Relaxed structures: R-3m Ba3P2O8(0001) on P42/mnm TiO2(101)

2 cells of Ba3P2O8(0001) on 2 of TiO2(101), with [1-210] along [10-1]; the film is strained by −2.1% and −5.0% in the plane and +3.1% along its normal. The learned potential PET-MAD placed the film on the substrate, for up to three pairs of terminations. DFT then relaxed up to 6 Å on each side of the interface, with the rest of the substrate held and the rest of the film rigid, and the same atoms of each slab alone.

The strained slab of R-3m Ba3P2O8(0001) alone (18 Ba, 48 O and 12 P atoms), relaxed in r2SCAN+rVV10:
78
Lattice="0 5.4581 0 -9.175 0 0 0 0 33.6" pbc="T T F"
Ba -1.185 2.611 7.037
Ba -5.772 5.34 7.038
O -3.415 1.129 7.516
O -8.002 1.364 7.515
O -5.849 2.611 7.466
O -8.002 3.858 7.516
O -3.415 4.093 7.515
O -1.261 5.34 7.465
P -7.271 2.611 8.055
P -2.683 5.34 8.054
O -7.238 2.61 9.594
Ba -4.224 2.612 9.607
Ba -8.812 5.341 9.607
O -2.65 5.339 9.593
O -1.183 2.61 9.67
O -5.77 5.339 9.67
P -1.161 2.611 11.209
P -5.748 5.34 11.209
O -5.02 1.135 11.74
O -0.433 1.359 11.741
O -0.433 3.864 11.741
O -5.02 4.088 11.741
O -2.594 2.611 11.773
O -7.181 5.34 11.773
Ba -7.254 2.612 12.323
Ba -2.666 5.341 12.323
Ba -4.201 2.61 14.092
Ba -8.789 5.339 14.092
O -8.873 2.604 14.64
O -4.286 5.333 14.64
O -6.444 1.136 14.676
O -1.851 1.358 14.672
O -1.857 3.865 14.676
O -6.439 4.087 14.672
P -1.129 2.611 15.212
P -5.717 5.34 15.212
O -1.111 2.611 16.744
O -5.699 5.34 16.744
Ba -7.256 2.611 16.798
Ba -2.669 5.34 16.798
O -4.224 2.607 16.854
O -8.811 5.336 16.854
P -4.207 2.608 18.385
P -8.795 5.337 18.385
O -8.072 1.132 18.924
O -3.481 1.355 18.923
O -3.485 3.861 18.924
O -8.069 4.084 18.923
O -5.639 2.618 18.954
O -1.052 5.347 18.954
Ba -1.137 2.612 19.506
Ba -5.725 5.341 19.506
Ba -7.259 2.61 21.275
Ba -2.672 5.339 21.275
O -2.756 2.604 21.823
O -7.344 5.333 21.823
O -0.328 1.136 21.859
O -4.91 1.358 21.855
O -4.915 3.865 21.859
O -0.322 4.087 21.855
P -4.186 2.611 22.391
P -8.774 5.34 22.391
O -4.165 2.61 23.927
O -8.753 5.339 23.927
O -7.284 2.603 23.993
Ba -1.125 2.614 23.989
Ba -5.713 5.343 23.989
O -2.696 5.332 23.993
P -7.253 2.61 25.532
P -2.666 5.339 25.532
O -1.936 1.13 26.069
O -6.521 1.366 26.076
O -8.675 2.61 26.119
O -6.524 3.859 26.069
O -1.933 4.095 26.076
O -4.087 5.339 26.119
Ba -4.163 2.611 26.581
Ba -8.751 5.34 26.581
